Relaxed structures: P21/m TaSe3(10-1) on Fm-3m Rh(111)

2 cells of TaSe3(10-1) on 14 of Rh(111), with [010] along [2-31]; the film is strained by +0.9% and +0.7% in the plane and −0.5% along its normal. The learned potential PET-MAD placed the film on the substrate, for up to three pairs of terminations. DFT then relaxed up to 6 Å on each side of the interface, with the rest of the substrate held and the rest of the film rigid, and the same atoms of each slab alone.

The strained slab of P21/m TaSe3(10-1) alone (48 Se and 16 Ta atoms), relaxed in r2SCAN+rVV10:
64
Lattice="-1.3416 6.971 0 -12.074 -2.3237 0 0 0 28.8" pbc="T T F"
Se -1.125 1.55 6.909
Se -1.796 5.036 6.909
Se -3.634 1.072 7.339
Se -4.304 4.558 7.339
Se -6.173 0.591 8.048
Se -6.844 4.077 8.048
Ta -2.42 3.111 8.552
Ta -3.091 6.596 8.552
Se -11.813 1.3 8.967
Se -12.484 4.785 8.967
Se -8.812 0.079 9.071
Se -9.482 3.564 9.071
Ta -7.354 2.17 9.81
Ta -8.025 5.655 9.81
Se -4.588 2.704 10.19
Se -5.258 6.189 10.19
Se -1.613 1.457 10.48
Se -2.284 4.942 10.48
Ta -10.916 -0.338 10.881
Ta -11.587 3.147 10.881
Se -9.456 1.756 11.638
Se -10.127 5.242 11.638
Se -6.444 0.541 11.707
Se -7.115 4.027 11.707
Ta -3.786 1.054 12.109
Ta -4.457 4.54 12.109
Se -12.11 1.225 12.634
Se -12.781 4.711 12.634
Se -2.599 3.062 13.347
Se -3.269 6.547 13.347
Se -4.387 -0.832 13.788
Se -5.057 2.653 13.788
Se -7.728 0.227 15.011
Se -8.399 3.712 15.011
Se -10.172 -0.179 15.451
Se -10.843 3.306 15.451
Se -0.672 1.645 16.172
Se -1.342 5.131 16.172
Ta -8.993 1.828 16.696
Ta -9.664 5.314 16.696
Se -6.335 2.338 17.119
Se -7.006 5.824 17.119
Se -3.325 1.12 17.164
Se -3.996 4.606 17.164
Ta -1.866 3.214 17.91
Ta -2.536 6.7 17.91
Se -11.172 1.422 18.305
Se -11.843 4.908 18.305
Se -8.194 0.176 18.614
Se -8.865 3.662 18.614
Ta -5.419 0.712 19.01
Ta -6.09 4.198 19.01
Se -3.956 2.804 19.738
Se -4.627 6.289 19.738
Se -0.958 1.581 19.816
Se -1.629 5.067 19.816
Ta -10.364 -0.229 20.221
Ta -11.034 3.256 20.221
Se -6.601 2.289 20.752
Se -7.271 5.775 20.752
Se -9.172 1.805 21.469
Se -9.843 5.29 21.469
Se -11.624 1.335 21.914
Se -12.295 4.821 21.914
